Relaxed surfaces of TlNbOBr4 (C2)

Miller indices refer to the conventional cell with roughly a = 13.9 Å, b = 4.1 Å, c = 7.8 Å, beta = 107.0°. A slab's termination, or an adsorbate's site, needn't be the most stable one. Unless it was free, the lattice is the bulk crystal's, which may come from another functional.

A (100) slab (8 Br, 2 Nb, 2 O and 2 Tl atoms), relaxed in r2SCAN+rVV10:
14
Lattice="3.9703 0 0 0 7.6558 0 0 0 24.658" pbc="T T F"
Br 2.038 2.029 7.411
Br 2.033 5.627 7.391
Tl 0.007 0.014 9.244
O 0.013 3.832 9.206
Nb 1.779 3.841 9.195
Br 2.034 2.054 11.025
Br 2.033 5.644 10.984
Br 0.049 7.579 13.633
Br 0.048 3.989 13.674
Tl 1.992 1.963 15.414
O 1.998 5.8 15.452
Nb 3.764 5.792 15.463
Br 0.052 7.604 17.247
Br 0.048 4.005 17.267

A (20-1) slab (24 Br, 6 Nb, 6 O and 6 Tl atoms), relaxed in r2SCAN+rVV10 with the first 20 atoms held:
42
Lattice="7.9406 0 0 1.9852 8.426 0 0 0 31.7467" pbc="T T F"
Br 2.036 2.499 12.754
Br 6.006 2.499 12.754
Tl 3.98 5.16 13.046
Tl 7.95 5.16 13.046
Br 2.036 7.821 13.337
Br 6.006 7.821 13.337
Br 2.034 5.19 15.789
Br 6.004 5.19 15.789
O 3.981 7.74 15.873
Nb 5.748 7.74 15.873
O 7.951 7.74 15.873
Nb 9.718 7.74 15.873
Br 4.019 1.864 15.958
Br 7.989 1.864 15.958
Br 2.036 7.659 18.41
Br 6.006 7.659 18.41
Tl 1.995 1.894 18.701
Tl 5.965 1.894 18.701
Br 4.021 4.556 18.993
Br 7.992 4.556 18.993
Br 2.01 2.527 7.678
Br 6.037 2.513 7.681
Tl 1.997 8.338 7.841
Nb 1.785 2.521 10.212
O 3.979 2.537 10.225
Nb 5.743 2.523 10.209
O 7.958 2.503 10.224
Br 2.033 5.084 10.244
Br 4.048 8.402 10.198
Br 7.976 8.394 10.223
Br 6.013 5.065 10.251
Br 4.024 1.982 21.497
Br 8.003 1.978 21.504
O 1.999 4.549 21.522
Nb 3.767 4.522 21.534
O 5.968 4.518 21.521
Nb 7.73 4.543 21.539
Br 4.043 7.077 21.539
Br 7.963 7.089 21.53
Tl 2.022 7.146 23.9
Br 3.998 4.54 24.068
Br 8.025 4.535 24.065

A (100) slab (12 Br, 3 Nb, 3 O and 3 Tl atoms), relaxed in r2SCAN+rVV10 with the first 7 atoms held:
21
Lattice="3.9703 0 0 0 7.6558 0 0 0 30.8824" pbc="T T F"
Br 0.049 7.585 13.614
Br 0.051 3.986 13.672
Tl 1.995 1.977 15.441
O 1.996 5.805 15.441
Nb 3.763 5.805 15.441
Br 0.051 7.623 17.211
Br 0.049 4.024 17.268
Br 2.038 2.029 7.411
Br 2.033 5.627 7.391
Tl 0.007 0.014 9.244
O 0.013 3.832 9.206
Nb 1.779 3.841 9.195
Br 2.034 2.054 11.025
Br 2.033 5.644 10.984
Br 2.034 1.9 19.857
Br 2.033 5.965 19.899
Tl 0.007 3.94 21.639
O 0.013 0.121 21.677
Nb 1.779 0.112 21.688
Br 2.038 1.925 23.471
Br 2.033 5.982 23.491
